Relaxed point defects in YRhIn2 (Cmcm)

Each is one defect in a periodic cell, named by the atoms that it adds and removes. Nearby atoms may have rearranged, and its site needn't be the most stable one. Unless it was free, the lattice is the bulk crystal's, which may come from another functional.

One Y vacancy (In24Rh12Y11), relaxed in r2SCAN:
47
Lattice="0 10.1588 0 6.5578 -5.0794 -7.7968 -6.5578 5.0794 -7.7968" pbc="T T T"
In 0 3.472 -15.161
Rh 0 7.848 -13.644
In 2.143 -1.442 -12.115
In 0 3.472 -12.128
In -2.143 8.716 -12.115
In 2.152 1.469 -11.327
In 0 6.502 -11.273
In -2.152 11.627 -11.327
Y 4.368 -0.705 -9.754
Rh -2.178 7.277 -9.753
Rh 2.178 7.277 -9.753
Y -4.368 9.454 -9.754
Rh 0 2.18 -9.705
Rh 4.379 2.198 -9.738
Y -2.19 4.375 -9.738
Y 2.19 4.375 -9.738
Y 0 9.485 -9.736
Rh -4.379 12.357 -9.738
In 2.211 1.475 -8.182
In -4.406 6.548 -8.165
In 0 6.537 -8.188
In 4.406 6.548 -8.165
In -2.211 11.634 -8.182
In 2.162 -1.452 -7.412
In -4.414 3.637 -7.377
In 0 3.635 -7.377
In 4.414 3.637 -7.377
In -2.162 8.707 -7.412
Rh 4.307 -2.112 -5.848
Y 0 0.725 -5.848
Y 4.416 0.684 -5.848
Rh -2.205 2.917 -5.848
Rh 2.205 2.917 -5.848
Y -2.219 5.792 -5.848
Y 2.219 5.792 -5.848
Rh -4.307 8.047 -5.848
Rh 0 7.981 -5.848
Y -4.416 10.843 -5.848
In 2.162 -1.452 -4.283
In 0 3.635 -4.318
In -2.162 8.707 -4.283
In 2.211 1.475 -3.513
In 0 6.537 -3.507
In -2.211 11.634 -3.513
Rh 0 2.18 -1.99
Y 0 9.485 -1.959
In 0 6.502 -0.423
